Relaxed structures: 4H SiC(11-20) on C2/c BiVO4(010)

1 cell of SiC(11-20) on 2 of BiVO4(010), with [1-100] along [101]; the film is strained by +1.6% and −3.9% in the plane and +0.9% along its normal. The learned potential PET-MAD placed the film on the substrate, for up to three pairs of terminations. DFT then relaxed up to 6 Å on each side of the interface, with the rest of the substrate held and the rest of the film rigid, and the same atoms of each slab alone.

The interface (16 Bi, 48 C, 64 O, 48 Si and 16 V atoms), relaxed in r2SCAN+rVV10:
192
Lattice="0.0016 5.1177 0 -10.2208 0 0 0 0 53.76" pbc="T T F"
O -8.204 1.145 6.649
O -3.094 1.145 6.649
O -9.704 3.979 6.654
O -4.593 3.979 6.654
V -8.945 0.001 7.592
V -3.835 0.001 7.592
Bi -6.38 2.563 7.625
Bi -1.269 2.563 7.625
O -5.145 0.831 8.497
O -0.035 0.831 8.497
O -7.614 4.291 8.478
O -2.504 4.291 8.478
O -7.636 1.801 9.437
O -2.525 1.801 9.437
O -5.131 3.321 9.43
O -0.02 3.321 9.43
V -8.942 2.558 10.332
V -3.831 2.558 10.332
Bi -6.384 5.117 10.335
Bi -1.274 5.117 10.335
O -9.627 1.327 11.278
O -4.517 1.327 11.278
O -8.261 3.794 11.273
O -3.151 3.794 11.273
O -7.1 1.288 12.38
O -1.99 1.288 12.38
O -5.674 3.829 12.38
O -0.564 3.829 12.38
Bi -8.943 0 13.297
Bi -3.833 0 13.297
V -6.387 2.559 13.302
V -1.277 2.559 13.302
O -5.11 1.835 14.218
O 0 1.835 14.218
O -7.664 3.282 14.218
O -2.554 3.282 14.218
O -7.665 0.724 15.257
O -2.555 0.724 15.257
O -5.109 4.394 15.257
O 0.001 4.394 15.257
V -6.388 0 16.173
V -1.278 0 16.173
Bi -8.942 2.559 16.178
Bi -3.832 2.559 16.178
O -5.675 1.271 17.095
O -0.565 1.271 17.095
O -7.099 3.847 17.095
O -1.989 3.847 17.095
O -8.23 1.271 18.163
O -3.12 1.271 18.163
O -9.655 3.847 18.163
O -4.544 3.847 18.163
V -8.943 0 19.084
V -3.833 0 19.084
Bi -6.387 2.559 19.079
Bi -1.277 2.559 19.079
O -5.11 0.724 20
O 0.001 0.724 20
O -7.665 4.394 20
O -2.554 4.394 20
O -7.665 1.835 21.039
O -2.555 1.835 21.039
O -5.109 3.282 21.039
O 0.001 3.282 21.039
Bi -6.388 0 21.96
Bi -1.278 0 21.96
V -8.942 2.559 21.955
V -3.832 2.559 21.955
O -9.655 1.288 22.877
O -4.545 1.288 22.877
O -8.229 3.83 22.877
O -3.119 3.83 22.877
O -2.01 1.22 23.848
O -7.089 1.316 23.894
O -0.508 3.838 23.901
O -5.609 3.881 23.945
V -1.321 2.517 24.772
V -6.423 2.576 24.83
Bi -9.094 5.051 24.836
Bi -3.907 5.095 24.782
O -2.677 3.146 25.571
O -7.724 3.291 25.675
O -5.251 1.835 25.832
O -0.212 1.758 25.791
O -0.23 4.309 26.65
O -5.261 4.368 26.898
O -7.48 0.801 27.234
O -2.622 0.051 27.348
Bi -3.93 2.821 27.77
Bi -8.899 2.748 27.888
V -1.231 4.599 28.042
V -6.257 0.107 28.055
O -1.559 2.923 28.633
O -6.827 3.329 28.576
O -4.76 1.005 28.795
O -9.579 4.732 28.819
C -1.921 0.39 29.943
Si -3.826 0.282 30.044
C -4.466 3.689 30.026
Si -8.884 0.336 30.129
C -7.026 0.26 30.073
C -9.535 2.037 30.089
Si -1.164 2.054 30.067
Si -6.332 3.694 30.16
Si -3.784 2.858 31.547
Si -1.242 4.651 31.538
Si -6.341 1.122 31.574
C -4.437 1.128 31.589
C -7.009 2.834 31.621
Si -8.905 2.892 31.597
C -1.885 2.911 31.555
C -9.56 4.618 31.632
C -6.998 0.305 33.141
Si -3.787 0.303 33.137
C -1.891 0.338 33.119
Si -1.232 2.069 33.127
C -4.429 3.685 33.124
Si -8.903 0.335 33.16
C -9.549 2.067 33.153
Si -6.336 3.696 33.151
Si -6.342 1.143 34.688
C -4.436 1.133 34.687
Si -8.899 2.895 34.695
C -6.995 2.873 34.694
Si -3.787 2.866 34.683
C -1.888 2.887 34.681
C -9.548 4.625 34.701
Si -1.233 4.618 34.679
Si -8.898 0.336 36.239
C -6.999 0.323 36.239
Si -3.788 0.31 36.238
C -1.889 0.322 36.238
C -9.548 2.067 36.239
Si -1.232 2.053 36.238
Si -6.342 3.709 36.239
C -4.436 3.695 36.239
C -4.437 1.136 37.789
Si -6.343 1.15 37.789
Si -8.897 2.894 37.789
C -6.999 2.882 37.789
Si -3.787 2.869 37.789
C -1.888 2.881 37.789
C -9.547 4.625 37.79
Si -1.232 4.612 37.788
Si -8.898 0.336 39.34
C -6.999 0.323 39.34
Si -3.788 0.31 39.34
C -1.889 0.322 39.34
C -9.548 2.067 39.34
Si -1.232 2.053 39.339
Si -6.342 3.709 39.34
C -4.436 3.695 39.34
C -4.437 1.136 40.891
Si -6.343 1.15 40.891
Si -8.897 2.894 40.891
C -6.999 2.882 40.891
Si -3.787 2.869 40.891
C -1.888 2.881 40.89
C -9.547 4.625 40.891
Si -1.232 4.612 40.89
Si -8.899 0.34 42.438
C -7.001 0.318 42.436
Si -3.789 0.305 42.438
C -1.892 0.328 42.436
C -9.549 2.072 42.439
Si -1.232 2.059 42.445
Si -6.342 3.703 42.445
C -4.438 3.69 42.44
Si -6.34 1.143 43.971
C -4.436 1.121 43.989
Si -8.896 2.908 43.974
C -6.996 2.879 44.001
Si -3.785 2.854 43.974
C -1.885 2.884 44.001
C -9.544 4.643 43.988
Si -1.229 4.619 43.971
C -7.017 0.295 45.548
C -1.907 0.35 45.548
C -9.562 2.071 45.549
C -4.45 3.692 45.55
Si -3.797 0.29 45.573
Si -8.909 0.355 45.572
Si -1.236 2.068 45.595
Si -6.346 3.694 45.594
Si -6.229 1.321 46.857
Si -3.652 2.684 46.878
Si -8.763 3.077 46.877
Si -1.118 4.44 46.855
C -4.492 1.14 47.048
C -9.601 4.621 47.046
C -7.029 2.865 47.121
C -1.918 2.896 47.122

The strained slab of 4H SiC(11-20) alone (48 C and 48 Si atoms), relaxed in r2SCAN+rVV10:
96
Lattice="0.0016 5.1177 0 -10.2208 0 0 0 0 30.24" pbc="T T F"
C -7.033 0.329 6.538
C -1.923 0.329 6.538
C -9.618 2.061 6.625
C -4.506 3.715 6.625
Si -3.671 0.148 6.78
Si -8.782 0.51 6.78
Si -1.138 1.894 6.814
Si -6.247 3.882 6.814
Si -6.357 1.144 8.073
C -4.456 1.145 8.122
Si -8.918 2.911 8.108
C -7.023 2.866 8.137
Si -3.807 2.865 8.108
C -1.913 2.91 8.137
C -9.565 4.631 8.123
Si -1.246 4.632 8.073
C -6.997 0.33 9.681
Si -3.788 0.305 9.701
C -1.886 0.328 9.68
Si -8.898 0.353 9.702
C -9.55 2.087 9.696
Si -1.236 2.063 9.704
Si -6.346 3.713 9.705
C -4.439 3.689 9.696
C -4.442 1.141 11.242
Si -6.351 1.153 11.237
Si -8.904 2.902 11.245
C -7.004 2.884 11.247
Si -3.794 2.873 11.244
C -1.893 2.892 11.246
C -9.552 4.635 11.242
Si -1.239 4.623 11.236
Si -8.902 0.342 12.794
C -7.003 0.329 12.794
Si -3.792 0.317 12.794
C -1.893 0.328 12.793
C -9.552 2.073 12.794
Si -1.236 2.06 12.793
Si -6.346 3.716 12.794
C -4.44 3.701 12.794
C -4.441 1.142 14.345
Si -6.347 1.157 14.345
Si -8.901 2.901 14.345
C -7.003 2.888 14.345
Si -3.791 2.875 14.344
C -1.892 2.887 14.344
C -9.551 4.632 14.345
Si -1.236 4.618 14.344
Si -8.902 0.342 15.896
C -7.003 0.329 15.896
Si -3.792 0.317 15.895
C -1.893 0.328 15.895
C -9.552 2.073 15.896
Si -1.236 2.06 15.895
Si -6.346 3.716 15.896
C -4.44 3.701 15.896
C -4.441 1.142 17.446
Si -6.347 1.157 17.446
Si -8.901 2.901 17.447
C -7.003 2.888 17.447
Si -3.791 2.875 17.446
C -1.892 2.887 17.446
C -9.551 4.632 17.447
Si -1.236 4.618 17.445
Si -8.903 0.346 18.993
C -7.005 0.324 18.992
Si -3.793 0.311 18.994
C -1.896 0.334 18.991
C -9.553 2.079 18.995
Si -1.237 2.066 19
Si -6.346 3.71 19
C -4.442 3.697 18.995
Si -6.345 1.149 20.527
C -4.44 1.127 20.544
Si -8.9 2.915 20.53
Si -3.789 2.861 20.53
C -9.548 4.65 20.544
Si -1.233 4.626 20.527
C -7 2.885 20.556
C -1.89 2.891 20.556
C -7.021 0.302 22.103
Si -3.801 0.296 22.128
Si -8.913 0.361 22.128
C -1.911 0.356 22.103
C -9.566 2.077 22.105
Si -6.35 3.701 22.149
C -4.454 3.698 22.105
Si -1.24 2.075 22.15
Si -6.233 1.327 23.412
Si -3.656 2.69 23.434
Si -8.767 3.084 23.433
Si -1.122 4.447 23.41
C -4.496 1.147 23.603
C -9.605 4.627 23.601
C -7.033 2.872 23.676
C -1.922 2.903 23.677

The interface (16 Bi, 48 C, 64 O, 48 Si and 16 V atoms), relaxed in r2SCAN+rVV10:
192
Lattice="0.0016 5.1177 0 -10.2208 0 0 0 0 53.76" pbc="T T F"
O -7.815 1.825 6.605
O -2.704 1.825 6.605
O -10.098 3.327 6.634
O -4.987 3.327 6.634
V -8.946 2.559 7.56
V -3.836 2.559 7.56
Bi -6.378 5.098 7.591
Bi -1.267 5.098 7.591
O -9.769 1.229 8.446
O -4.659 1.229 8.446
O -8.11 3.873 8.457
O -3 3.873 8.457
O -7.146 1.259 9.403
O -2.036 1.259 9.403
O -5.629 3.86 9.403
O -0.518 3.86 9.403
Bi -8.941 0.001 10.306
Bi -3.83 0.001 10.306
V -6.391 2.558 10.302
V -1.28 2.558 10.302
O -5.153 1.871 11.242
O -0.042 1.871 11.242
O -7.624 3.245 11.247
O -2.513 3.245 11.247
O -7.665 0.724 12.334
O -2.555 0.724 12.334
O -5.109 4.394 12.334
O 0.001 4.394 12.334
V -6.388 0 13.25
V -1.278 0 13.25
Bi -8.942 2.559 13.255
Bi -3.832 2.559 13.255
O -5.675 1.271 14.172
O -0.565 1.271 14.172
O -7.099 3.847 14.172
O -1.989 3.847 14.172
O -8.23 1.271 15.24
O -3.12 1.271 15.24
O -9.655 3.847 15.24
O -4.544 3.847 15.24
V -8.943 0 16.162
V -3.833 0 16.162
Bi -6.387 2.559 16.157
Bi -1.277 2.559 16.157
O -5.11 0.724 17.078
O 0.001 0.724 17.078
O -7.665 4.394 17.078
O -2.554 4.394 17.078
O -7.665 1.835 18.116
O -2.555 1.835 18.116
O -5.109 3.282 18.116
O 0.001 3.282 18.116
Bi -6.388 0 19.037
Bi -1.278 0 19.037
V -8.942 2.559 19.032
V -3.832 2.559 19.032
O -9.655 1.288 19.954
O -4.545 1.288 19.954
O -8.229 3.83 19.954
O -3.119 3.83 19.954
O -7.1 1.288 21.022
O -1.99 1.288 21.022
O -5.674 3.829 21.022
O -0.564 3.829 21.022
Bi -8.943 0 21.939
Bi -3.833 0 21.939
V -6.387 2.559 21.944
V -1.277 2.559 21.944
O -5.11 1.835 22.86
O 0 1.835 22.86
O -7.664 3.282 22.86
O -2.554 3.282 22.86
O -0.002 4.39 23.825
O -7.726 0.76 23.926
O -2.608 0.777 23.854
O -5.13 4.37 23.874
V -1.269 0.016 24.726
Bi -8.944 2.443 24.785
Bi -3.765 2.497 24.788
V -6.395 5.08 24.795
O -0.548 1.26 25.639
O -1.964 3.879 25.623
O -5.627 1.158 25.743
O -7.08 3.829 25.713
O -8.127 1.268 26.838
O -3.084 1.184 26.85
O -4.351 3.931 27.069
O -9.845 4.463 27.323
Bi -6.466 2.419 27.655
Bi -1.406 2.667 27.848
V -3.71 0.029 27.968
V -8.854 0.281 28.173
O -9.594 2.231 28.567
O -7.373 4.502 28.726
O -2.08 4.709 28.715
O -4.746 1.284 28.783
C -2.213 2.029 30.024
C -4.765 3.855 30.013
C -9.823 0.287 30.092
Si -1.478 0.347 30.124
C -7.314 2.139 30.075
Si -4.095 2.157 30.097
Si -9.147 2.007 30.166
Si -6.638 3.849 30.15
Si -6.629 1.287 31.583
C -4.731 1.279 31.613
C -9.867 2.878 31.62
Si -1.544 2.885 31.577
Si -9.187 4.591 31.618
C -2.186 4.615 31.605
C -7.3 4.681 31.643
Si -4.103 4.656 31.56
C -2.187 2.069 33.15
C -9.849 0.319 33.163
Si -1.536 0.336 33.162
Si -9.196 2.05 33.171
C -7.296 2.096 33.158
Si -4.088 2.099 33.163
Si -6.633 3.824 33.174
C -4.729 3.836 33.154
Si -6.642 1.258 34.708
C -4.736 1.27 34.712
C -9.848 2.888 34.712
Si -1.534 2.902 34.705
Si -9.196 4.619 34.715
C -7.296 4.646 34.717
C -2.187 4.633 34.712
Si -4.088 4.655 34.708
C -9.847 0.334 36.262
Si -1.532 0.348 36.262
Si -9.197 2.067 36.261
C -7.298 2.079 36.261
Si -4.086 2.093 36.262
C -2.188 2.08 36.262
Si -6.641 3.81 36.261
C -4.736 3.824 36.262
Si -6.642 1.251 37.812
C -4.737 1.265 37.813
C -9.846 2.893 37.813
Si -1.531 2.907 37.813
Si -9.196 4.626 37.812
C -7.297 4.638 37.812
C -2.187 4.639 37.813
Si -4.085 4.652 37.813
C -9.847 0.334 39.364
Si -1.532 0.348 39.364
Si -9.197 2.067 39.363
C -7.298 2.079 39.363
Si -4.086 2.093 39.364
C -2.188 2.08 39.364
Si -6.641 3.81 39.362
C -4.736 3.824 39.364
Si -6.642 1.251 40.913
C -4.737 1.265 40.914
C -9.846 2.893 40.914
Si -1.531 2.907 40.914
Si -9.196 4.626 40.914
C -7.297 4.638 40.914
C -2.187 4.639 40.914
Si -4.085 4.652 40.914
C -9.848 0.33 42.463
Si -1.532 0.343 42.468
Si -9.198 2.062 42.461
C -7.301 2.085 42.459
Si -4.087 2.097 42.461
C -2.19 2.075 42.46
Si -6.641 3.816 42.468
C -4.737 3.829 42.463
Si -6.639 1.259 43.995
C -4.734 1.283 44.012
C -9.845 2.878 44.012
Si -1.529 2.9 43.995
Si -9.194 4.611 43.998
C -7.295 4.641 44.024
C -2.184 4.636 44.024
Si -4.084 4.665 43.997
C -9.861 0.331 45.573
Si -1.536 0.334 45.617
Si -9.206 2.047 45.596
C -7.316 2.107 45.571
Si -4.097 2.112 45.596
C -2.205 2.052 45.571
Si -6.645 3.825 45.618
C -4.75 3.828 45.573
Si -6.528 1.08 46.878
Si -1.417 3.078 46.88
Si -9.061 4.441 46.901
Si -3.951 4.834 46.901
C -4.791 1.26 47.069
C -9.901 2.897 47.071
C -2.217 4.622 47.144
C -7.327 4.654 47.145
